Relaxed point defects in NaLa4Pd15 (R-3m)

Each is one defect in a periodic cell, named by the atoms that it adds and removes. Nearby atoms may have rearranged, and its site needn't be the most stable one. Unless it was free, the lattice is the bulk crystal's, which may come from another functional.

One interstitial H atom (HLa12Na3Pd45), relaxed in r2SCAN with the lattice free:
61
Lattice="8.8441 5.11 -0.0045 -8.8487 5.1179 0.0039 -0.0087 6.8179 12.0053" pbc="T T T"
Pd 4.412 2.567 -0.002
Pd 5.861 5.199 0.025
Pd -1.438 7.628 0.026
Pd -2.957 3.439 2.336
La -0.005 3.424 2.303
Pd 2.942 3.451 2.34
Pd -4.41 5.97 2.345
Pd -1.514 5.963 2.349
Pd 1.473 5.975 2.339
Pd 4.381 5.961 2.348
La -2.966 8.534 2.341
La 2.938 8.536 2.301
Pd -7.398 5.974 2.352
Pd 7.386 5.964 2.351
Pd -0.011 8.567 2.353
La -5.904 6.845 4.726
La -0.006 6.842 4.728
La 5.89 6.846 4.72
Pd -1.482 4.284 4.787
Pd 1.471 4.286 4.781
Pd -2.957 6.827 4.797
Pd 2.94 6.831 4.788
Pd -4.437 9.403 4.795
Pd -1.479 9.4 4.79
Pd 1.464 9.397 4.788
Pd 4.415 9.395 4.779
Pd -0.009 11.944 4.787
Pd -0.014 5.134 7.186
Pd -4.432 7.686 7.192
Pd -1.487 7.681 7.189
Pd 1.461 7.683 7.196
Pd 4.415 7.681 7.189
La -5.911 10.244 7.249
La -0.009 10.237 7.246
La 5.872 10.225 7.232
Pd -2.958 10.258 7.18
Pd 2.938 10.25 7.188
Pd -1.485 12.8 7.19
Pd 1.469 12.796 7.177
Pd -0.002 8.538 9.637
Pd -7.38 11.113 9.638
Pd -4.416 11.125 9.633
Pd -1.498 11.122 9.631
Pd 1.493 11.105 9.63
Pd 4.395 11.124 9.622
Pd 7.436 11.14 9.571
Pd -2.948 13.625 9.626
Pd 2.949 13.63 9.63
La 2.945 8.546 9.672
La -2.958 8.583 9.654
La 0.021 13.64 9.653
H 6.797 10.773 11.203
Na -0.003 6.841 11.995
Pd -4.443 9.392 11.986
Pd -1.481 9.403 11.985
Pd 1.467 9.393 11.991
Na -2.972 11.937 11.991
Pd -0.02 11.946 11.984
Na 2.918 11.947 11.989
Pd -5.908 11.958 11.995
Pd 1.469 14.507 11.984
